Relaxed crystal structures

Li2Cu2ZrSe4 (C2/m), relaxed in r2SCAN:
{"group": "C2/m", "cell": {"a": 14.251, "b": 3.823, "c": 7.379, "beta": 119.45}, "sites": [["Li", "4i", 0.1514, 0, 0.5278], ["Cu", "4i", 0.3183, 0, 0.0145], ["Zr", "2a", 0, 0, 0], ["Se", "4i", 0.2213, 0, 0.2236], ["Se", "4i", 0.4938, 0, 0.7351]]}

Li3LaS3 (R-3), relaxed in r2SCAN:
{"group": "R-3", "cell": {"a": 7.157, "c": 20.137}, "sites": [["Li", "18f", 0.0104, 0.3085, 0.124], ["La", "6c", 0, 0, 0.3334], ["S", "18f", 0.0035, 0.3619, 0.9129]]}

Li2Cu2ZrSe4 (I-42m), relaxed in r2SCAN:
{"group": "I-42m", "cell": {"a": 5.862, "c": 11.952}, "sites": [["Zr", "2a", 0, 0, 0], ["Cu", "4c", 0, 0.5, 0], ["Li", "4d", 0, 0.5, 0.25], ["Se", "8i", 0.2575, 0.2575, 0.1147]]}
